Relaxed structures from a DFT study of interstitial H in amorphous In-Ga oxide (In:Ga = 1:5)

They can include metastable forms and reference structures, such as a clean host or a free molecule. Learned potentials proposed many of the starting structures, and made any amorphous part.

A periodic cell (Ga60HIn12O108, charge -1), relaxed in r2SCAN:
181
Lattice="12.9607 0 0 0 12.9607 0 0 0 12.9607" pbc="T T T"
O 3.513 5.017 0.196
O 4.863 11.759 0.184
Ga 5.472 0.906 0.286
O 12.829 2.311 0.277
Ga 11.976 3.959 0.453
O 10.615 9.876 0.519
Ga 8.359 12.745 0.691
O 7.758 10.85 0.811
O 0.648 4.969 0.878
Ga 4.587 6.427 0.867
Ga 3.053 12.28 0.928
O 5.375 2.875 0.986
O 10.819 6.781 1.016
Ga 11.438 11.756 1.136
O 3.38 7.777 1.202
O 8.012 4.119 1.26
Ga 9.433 2.938 1.438
O 8.185 7.865 1.4
O 0.955 7.957 1.354
O 5.571 9.367 1.44
In 12.022 8.599 1.49
O 4.196 0.631 1.607
O 2.315 2.661 1.59
Ga 6.079 11.199 1.627
O 2.542 10.555 1.654
O 6.747 0.025 1.88
O 8.846 1.312 1.851
Ga 0.537 1.515 1.855
O 10.785 4.087 2.042
O 5.918 5.853 2.047
O 1.601 12.933 2.005
O 12.563 10.586 2.084
O 11.922 0.465 2.174
Ga 6.33 4.014 2.19
Ga 1.55 4.179 2.249
In 9.163 9.708 2.241
O 9.872 11.727 2.229
Ga 3.999 9.558 2.321
Ga 3.856 2.232 2.436
Ga 10.186 5.927 2.487
Ga 2.026 7.37 2.749
Ga 1.107 11.306 2.733
Ga 7.207 7.322 2.901
O 2.543 5.554 2.973
O 0.332 3.019 3.071
O 4.848 11.191 3.062
O 10.839 8.495 3.227
Ga 7.5 1.029 3.278
O 4.593 3.688 3.407
O 7.603 9.202 3.495
O 6.966 2.839 3.625
O 8.679 6.162 3.592
O 3.282 8.527 3.628
In 10.72 0.007 3.786
O 11.507 5.807 3.785
O 3.581 1.23 4.061
O 0.764 7.472 4.111
In 11.761 3.701 4.239
Ga 4.587 12.587 4.23
O 5.922 7.273 4.309
O 8.874 0.684 4.413
Ga 3.692 5.004 4.372
Ga 11.782 7.519 4.532
O 0.813 11.332 4.552
O 6.265 0.305 4.721
O 9.823 3.851 4.994
O 11.41 1.58 5.132
Ga 4.173 8.22 5.224
Ga 7.137 9.483 5.205
Ga 6.104 3.102 5.27
Ga 9.454 5.612 5.28
O 10.877 11.43 5.255
O 2.588 3.901 5.485
O 3.429 6.474 5.513
Ga 3.214 2.165 5.601
O 5.443 4.848 5.635
Ga 12.417 10.497 5.588
O 3.739 11.812 5.613
Ga 6.663 6.558 5.819
Ga 1.379 7.801 5.846
O 5.388 9.509 5.766
O 7.949 10.984 5.817
O 12.516 8.692 5.899
In 9.29 1.984 5.966
O 10.617 6.861 5.986
O 12.797 3.722 6.108
O 7.883 8.013 6.061
O 2.741 8.896 6.34
In 1.845 12.142 6.276
Ga 7.066 12.559 6.252
O 4.88 2.246 6.431
O 8.021 5.498 6.51
O 2.086 1.213 6.618
O 7.43 2.784 6.58
Ga 9.622 11.518 6.668
Ga 12.132 2.15 6.772
O 0.663 6.352 6.771
Ga 1.325 4.591 6.874
O 8.653 0.159 7.02
Ga 4.315 5.623 7.026
O 5.494 7.015 7.21
O 0.257 11.038 7.169
In 4.349 10.566 7.261
O 9.87 9.721 7.386
O 10.508 2.464 7.592
Ga 8.78 8.294 7.596
O 5.859 12.113 7.609
Ga 7.555 4.203 7.741
In 11.805 7.043 7.711
O 12.949 0.922 7.839
O 2.919 5.089 7.988
O 2.649 11.377 8.134
O 10.837 11.873 8.157
Ga 5.116 2.476 8.289
Ga 1.669 1.639 8.427
O 5.803 4.233 8.449
O 1.044 3.472 8.466
O 9.751 7.114 8.632
Ga 1.253 10.256 8.578
O 7.426 8.973 8.712
Ga 5.904 7.866 8.831
O 12.242 8.849 8.806
Ga 10.988 10.147 8.799
O 3.425 2.3 8.916
O 4.704 9.337 8.928
Ga 12.309 12.655 8.987
O 8.843 4.197 9.074
Ga 10.048 2.644 9.331
O 1.822 8.666 9.318
O 6.229 1.478 9.409
Ga 6.166 12.579 9.351
Ga 2.612 4.001 9.504
O 12.503 6.106 9.455
O 6.999 6.356 9.523
Ga 8.787 6.014 9.707
O 4.529 6.928 9.81
O 0.264 11.267 9.864
O 7.786 11.798 9.938
O 1.618 0.804 10.05
O 8.923 1.338 10.006
Ga 3.485 8.438 10.047
Ga 5.489 5.337 10.143
O 11.56 3.001 10.247
O 11.233 0.354 10.273
Ga 12.622 4.461 10.262
Ga 7.654 9.972 10.251
O 4.598 12.241 10.34
O 10.151 10.609 10.402
In 0.22 7.911 10.527
Ga 9.533 12.519 10.496
O 4.052 4.243 10.59
Ga 3.208 0.545 10.867
Ga 7.4 1.876 10.913
O 1.403 4.316 10.941
O 6.144 9.864 11.292
O 8.503 8.812 11.444
O 9.098 5.771 11.499
O 11.289 7.951 11.483
Ga 4.614 10.813 11.567
O 1.789 7.079 11.731
O 3.43 9.38 11.665
Ga 0.741 11.383 11.693
O 6.087 4.758 11.849
Ga 10.195 9.398 11.786
O 4.261 1.708 11.922
O 11.922 5.104 11.946
In 11.451 1.272 12.076
In 8.059 4.011 12.089
O 0.682 9.571 12.079
O 2.419 12.203 12.108
H 6.146 6.332 12.246
Ga 10.67 6.391 12.203
O 7.032 0.633 12.292
Ga 4.546 3.613 12.308
Ga 1.8 5.368 12.413
O 9.726 12.765 12.398
O 5.681 7.16 12.511
O 12.439 12.319 12.636
O 10.241 2.954 12.734
Ga 2.098 8.581 12.89
In 6.975 8.778 12.935

A periodic cell (Ga60HIn12O108, charge -1), relaxed in HSE06:
181
Lattice="12.9607 0 0 0 12.9607 0 0 0 12.9607" pbc="T T T"
O 3.505 5.028 0.175
O 4.835 11.777 0.182
Ga 5.438 0.955 0.283
O 12.796 2.272 0.289
Ga 11.95 3.927 0.424
O 10.632 9.858 0.551
Ga 8.272 12.807 0.604
O 0.631 4.936 0.839
O 5.359 2.886 0.946
Ga 4.589 6.428 0.854
O 7.762 10.925 0.854
Ga 3.031 12.288 0.933
O 10.81 6.786 1.014
O 7.98 4.082 1.239
O 3.385 7.781 1.189
Ga 11.475 11.709 1.224
O 0.958 7.939 1.348
Ga 9.413 2.925 1.415
O 8.178 7.898 1.409
O 5.577 9.411 1.43
In 12.029 8.575 1.515
O 4.152 0.656 1.581
O 2.276 2.656 1.616
Ga 6.063 11.247 1.616
O 2.558 10.572 1.683
O 8.836 1.285 1.81
O 6.684 0.097 1.854
Ga 0.52 1.509 1.874
O 10.759 4.081 2.013
O 5.915 5.85 2.035
O 1.589 12.93 2.026
O 12.624 10.538 2.104
O 11.932 0.436 2.218
Ga 6.294 4.008 2.175
Ga 1.507 4.183 2.237
Ga 4.014 9.575 2.32
In 9.17 9.711 2.261
O 9.957 11.651 2.338
Ga 3.818 2.227 2.445
Ga 10.222 5.91 2.486
Ga 2.032 7.375 2.745
Ga 1.133 11.301 2.768
Ga 7.242 7.317 2.914
O 2.498 5.549 2.969
O 0.296 3.026 3.062
O 4.859 11.21 3.063
O 10.854 8.468 3.236
Ga 7.498 1.034 3.26
O 4.563 3.706 3.346
O 7.639 9.18 3.523
O 6.925 2.829 3.615
O 8.713 6.159 3.583
O 3.31 8.517 3.607
O 11.546 5.788 3.77
In 10.728 12.956 3.829
O 3.614 1.232 4.073
O 0.775 7.493 4.11
Ga 4.609 12.585 4.247
In 11.762 3.698 4.257
Ga 3.672 4.988 4.342
O 5.959 7.259 4.31
O 8.89 0.734 4.38
Ga 11.799 7.502 4.534
O 0.83 11.328 4.58
O 6.294 0.275 4.723
O 9.834 3.854 4.992
O 11.412 1.579 5.144
Ga 4.177 8.213 5.211
Ga 7.153 9.47 5.22
Ga 6.129 3.099 5.284
Ga 9.461 5.611 5.278
O 10.901 11.437 5.303
O 2.604 3.889 5.487
O 3.452 6.46 5.474
Ga 3.231 2.155 5.615
O 5.446 4.827 5.624
Ga 12.435 10.496 5.613
O 3.752 11.803 5.617
Ga 6.67 6.559 5.83
Ga 1.373 7.805 5.846
O 5.397 9.49 5.762
O 7.963 10.967 5.84
O 12.522 8.691 5.902
In 9.301 1.987 5.96
O 10.651 6.831 5.979
O 12.809 3.711 6.101
O 7.885 8.012 6.104
O 2.754 8.872 6.324
In 1.866 12.129 6.288
Ga 7.081 12.54 6.259
O 4.902 2.232 6.428
O 8.022 5.486 6.488
O 2.099 1.193 6.613
O 7.452 2.786 6.578
Ga 9.637 11.515 6.694
Ga 12.131 2.154 6.78
O 0.661 6.353 6.762
Ga 1.328 4.594 6.864
O 8.67 0.155 6.992
Ga 4.309 5.611 6.984
O 5.491 6.994 7.209
O 0.277 11.039 7.187
In 4.367 10.555 7.252
O 9.869 9.734 7.432
O 10.503 2.465 7.582
Ga 8.778 8.312 7.634
O 5.872 12.097 7.614
Ga 7.561 4.208 7.735
In 11.809 7.052 7.712
O 12.954 0.932 7.843
O 2.922 5.111 7.97
O 2.672 11.357 8.124
O 10.846 11.884 8.194
Ga 5.12 2.476 8.285
Ga 1.681 1.651 8.411
O 1.06 3.475 8.438
O 5.818 4.218 8.447
O 9.749 7.102 8.624
Ga 1.263 10.277 8.602
Ga 5.904 7.856 8.824
O 12.238 8.849 8.813
O 7.427 8.962 8.755
Ga 11.003 10.16 8.829
O 3.424 2.336 8.875
O 4.713 9.329 8.913
Ga 12.319 12.684 9.013
O 8.845 4.203 9.06
Ga 10.051 2.659 9.321
O 1.82 8.682 9.328
O 6.217 1.466 9.404
Ga 6.151 12.57 9.357
Ga 2.61 4.018 9.479
O 12.506 6.128 9.451
O 7.002 6.344 9.5
Ga 8.787 6.007 9.701
O 4.54 6.942 9.822
O 0.265 11.282 9.88
O 7.778 11.798 9.935
O 1.644 0.797 10.016
O 8.921 1.343 9.969
Ga 3.49 8.448 10.034
Ga 5.486 5.338 10.121
O 11.559 3.038 10.204
O 11.241 0.376 10.299
Ga 12.608 4.487 10.262
Ga 7.65 9.982 10.276
O 4.587 12.232 10.349
O 10.163 10.619 10.422
In 0.214 7.917 10.525
Ga 9.536 12.529 10.466
O 4.044 4.255 10.57
Ga 3.195 0.528 10.882
Ga 7.406 1.887 10.878
O 1.395 4.333 10.913
O 6.147 9.883 11.32
O 9.091 5.772 11.494
O 11.278 7.958 11.479
O 8.504 8.86 11.488
Ga 4.61 10.811 11.583
O 1.767 7.072 11.724
O 3.427 9.381 11.654
Ga 0.716 11.37 11.718
O 6.072 4.774 11.828
Ga 10.206 9.416 11.813
O 4.232 1.721 11.903
O 11.89 5.098 11.941
In 11.408 1.206 12.141
In 8.027 4.027 12.08
O 0.69 9.559 12.073
O 2.378 12.215 12.123
H 6.144 6.347 12.231
Ga 10.66 6.402 12.203
O 6.987 0.662 12.263
Ga 4.532 3.628 12.284
Ga 1.791 5.362 12.396
O 9.67 12.783 12.36
O 5.695 7.17 12.52
O 10.238 2.923 12.724
O 12.392 12.268 12.67
Ga 2.096 8.558 12.878
In 6.969 8.79 12.953

A periodic cell (Ga60In12O108), relaxed in r2SCAN:
180
Lattice="12.9607 0 0 0 12.9607 0 0 0 12.9607" pbc="T T T"
O 4.891 11.767 0.181
O 12.884 2.288 0.258
O 3.346 5.137 0.287
Ga 5.523 0.996 0.366
O 10.592 9.931 0.504
Ga 12.132 3.982 0.566
O 7.817 10.857 0.836
Ga 4.598 6.381 0.871
O 10.912 6.693 0.947
Ga 3.101 12.285 0.914
O 5.424 2.987 0.957
O 0.702 5.017 1.043
Ga 8.568 12.665 1.004
O 3.457 7.811 1.188
Ga 11.482 11.763 1.165
O 2.687 2.84 1.333
O 8.227 4.168 1.303
In 12.074 8.622 1.293
O 1.018 7.979 1.408
O 5.655 9.267 1.369
O 8.234 7.742 1.474
Ga 9.609 2.938 1.647
Ga 6.12 11.148 1.556
O 4.281 0.595 1.728
O 2.601 10.589 1.694
O 6.813 0.067 1.791
O 1.589 0.014 1.909
Ga 0.421 1.473 1.88
O 8.911 1.356 2.012
Ga 6.513 4.053 2.045
O 5.879 5.808 2.137
O 12.597 10.575 2.067
O 11.882 0.435 2.218
O 11.168 3.69 2.158
Ga 1.78 4.172 2.236
In 9.099 9.729 2.189
O 9.866 11.763 2.23
Ga 4.053 9.48 2.289
Ga 9.936 6.668 2.492
Ga 3.726 2.071 2.64
Ga 1.14 11.342 2.733
Ga 2.032 7.337 2.82
O 2.701 5.56 3.041
Ga 7.082 7.371 2.969
O 4.95 11.1 3.04
O 0.676 2.921 3.11
O 10.752 8.38 3.058
Ga 7.425 1.082 3.299
O 6.864 2.896 3.522
O 7.555 9.233 3.475
O 3.247 8.54 3.637
O 11.206 5.851 3.718
O 8.525 6.277 3.664
In 10.66 0.079 3.847
O 4.299 3.383 3.839
O 3.24 1.006 4.12
In 11.834 3.74 4.183
O 0.759 7.246 4.182
Ga 4.516 12.495 4.203
O 5.802 7.35 4.348
O 8.768 0.666 4.473
Ga 11.802 7.458 4.535
O 0.777 11.473 4.524
Ga 3.637 5.05 4.591
O 6.152 0.345 4.659
O 9.825 3.825 4.927
O 11.411 1.624 5.135
Ga 5.906 3.144 5.152
Ga 9.489 5.6 5.19
Ga 7.067 9.549 5.192
O 10.83 11.456 5.228
Ga 4.112 8.249 5.271
Ga 3.061 2.228 5.543
O 5.366 4.928 5.595
Ga 12.416 10.581 5.566
O 3.68 11.736 5.593
O 2.482 3.992 5.693
O 3.372 6.544 5.711
O 12.517 8.769 5.746
O 7.89 11.067 5.743
Ga 6.633 6.622 5.822
O 5.342 9.532 5.804
Ga 1.362 7.807 5.902
In 9.214 2.053 5.957
O 10.644 6.847 5.988
O 7.832 8.088 6.04
O 12.73 3.815 6.119
Ga 7.007 12.632 6.216
O 4.747 2.202 6.34
O 2.673 8.988 6.346
In 1.839 12.269 6.278
O 7.304 2.811 6.44
O 8.003 5.531 6.422
Ga 9.555 11.558 6.64
O 1.996 1.332 6.723
Ga 12.073 2.233 6.793
O 0.611 6.445 6.918
Ga 1.263 4.688 7.018
O 8.582 0.202 7.054
O 0.265 11.124 7.131
Ga 4.405 5.61 7.251
O 5.564 7.036 7.313
O 9.797 9.759 7.323
In 4.273 10.569 7.284
O 10.417 2.483 7.606
Ga 7.44 4.237 7.608
Ga 8.681 8.37 7.594
O 5.808 12.128 7.572
In 11.7 7.045 7.777
O 12.832 1.072 7.992
Ga 4.957 2.571 8.124
O 10.816 11.852 8.091
O 5.664 4.301 8.232
O 2.896 5.218 8.174
O 2.635 11.514 8.173
Ga 1.573 1.817 8.536
O 0.853 3.625 8.578
O 9.659 7.184 8.619
Ga 1.203 10.447 8.601
O 12.147 8.891 8.801
O 7.407 9.047 8.786
Ga 10.85 10.158 8.792
O 8.754 4.303 8.934
Ga 5.887 7.904 8.946
O 3.343 2.532 8.976
O 4.674 9.38 8.972
Ga 12.076 12.762 9.028
O 6.041 1.539 9.228
Ga 9.962 2.812 9.319
Ga 6.061 12.622 9.302
O 1.782 8.856 9.356
O 12.407 6.14 9.559
Ga 2.907 4.211 9.728
Ga 8.708 6.051 9.669
O 6.939 6.463 9.776
O 4.475 6.979 9.946
O 0.128 11.397 9.894
O 7.672 11.959 10.029
O 1.579 0.909 10.119
Ga 12.779 4.398 10.127
Ga 3.438 8.5 10.067
O 10.844 0.487 10.214
O 8.661 1.896 10.319
O 11.474 3.097 10.299
Ga 7.824 10.023 10.321
O 9.854 10.448 10.346
O 4.569 12.252 10.372
In 0.224 7.999 10.47
Ga 9.073 0.043 10.707
Ga 6.825 2.224 10.748
Ga 5.595 5.643 10.847
Ga 3.129 0.489 10.923
O 4.296 4.285 10.979
O 1.54 4.363 10.992
O 6.822 3.999 11.214
O 6.245 9.826 11.33
O 9.369 5.759 11.363
O 8.498 8.64 11.524
O 11.429 8.031 11.618
Ga 4.717 10.793 11.56
O 1.738 7.182 11.738
O 3.465 9.419 11.705
Ga 0.682 11.432 11.714
Ga 10.149 9.344 11.794
In 11.448 1.357 11.998
O 12.182 5.053 11.991
O 6.871 1.047 12.126
O 4.063 1.63 12.071
Ga 10.92 6.352 12.107
O 2.362 12.185 12.137
In 8.575 4.059 12.196
O 0.67 9.643 12.173
Ga 1.639 5.508 12.458
O 5.814 6.624 12.452
O 9.602 12.958 12.483
O 12.321 12.378 12.588
Ga 3.95 3.399 12.739
O 10.24 2.998 12.812
In 6.906 8.412 12.834
Ga 2.132 8.653 12.921
